Relaxed crystal structures

Cs2PtH4 (P42/mnm), relaxed in r2SCAN:
{"group": "P4_2/mnm", "cell": {"a": 6.198, "c": 8.783}, "sites": [["Cs", "4d", 0, 0.5, 0.25], ["Pt", "2a", 0, 0, 0], ["H", "4e", 0, 0, 0.1877], ["H", "4f", 0.1882, 0.1882, 0]]}

Na2PtH2 (I4/mmm), relaxed in r2SCAN:
{"group": "I4/mmm", "cell": {"a": 3.595, "c": 10.972}, "sites": [["Na", "4e", 0, 0, 0.3648], ["Pt", "2a", 0, 0, 0], ["H", "4e", 0, 0, 0.1512]]}

Rb2PtH2 (I4/mmm), relaxed in r2SCAN:
{"group": "I4/mmm", "cell": {"a": 4.303, "c": 12.544}, "sites": [["Rb", "4e", 0, 0, 0.3667], ["Pt", "2a", 0, 0, 0], ["H", "4e", 0, 0, 0.1327]]}

Sr2PtH6 (Cmce), relaxed in r2SCAN:
{"group": "Cmce", "cell": {"a": 13.766, "b": 5.622, "c": 5.622}, "sites": [["Sr", "8d", 0.3544, 0, 0], ["Pt", "4a", 0, 0, 0], ["H", "8d", 0.1199, 0, 0], ["H", "8f", 0, 0.2118, 0.2122], ["H", "8e", 0.25, 0.2505, 0.25]]}

Sr2PtH4 (I4/mmm), relaxed in r2SCAN:
{"group": "I4/mmm", "cell": {"a": 3.832, "c": 13.995}, "sites": [["Sr", "4e", 0, 0, 0.356], ["Pt", "2a", 0, 0, 0], ["H", "4e", 0, 0, 0.1178], ["H", "4d", 0, 0.5, 0.25]]}
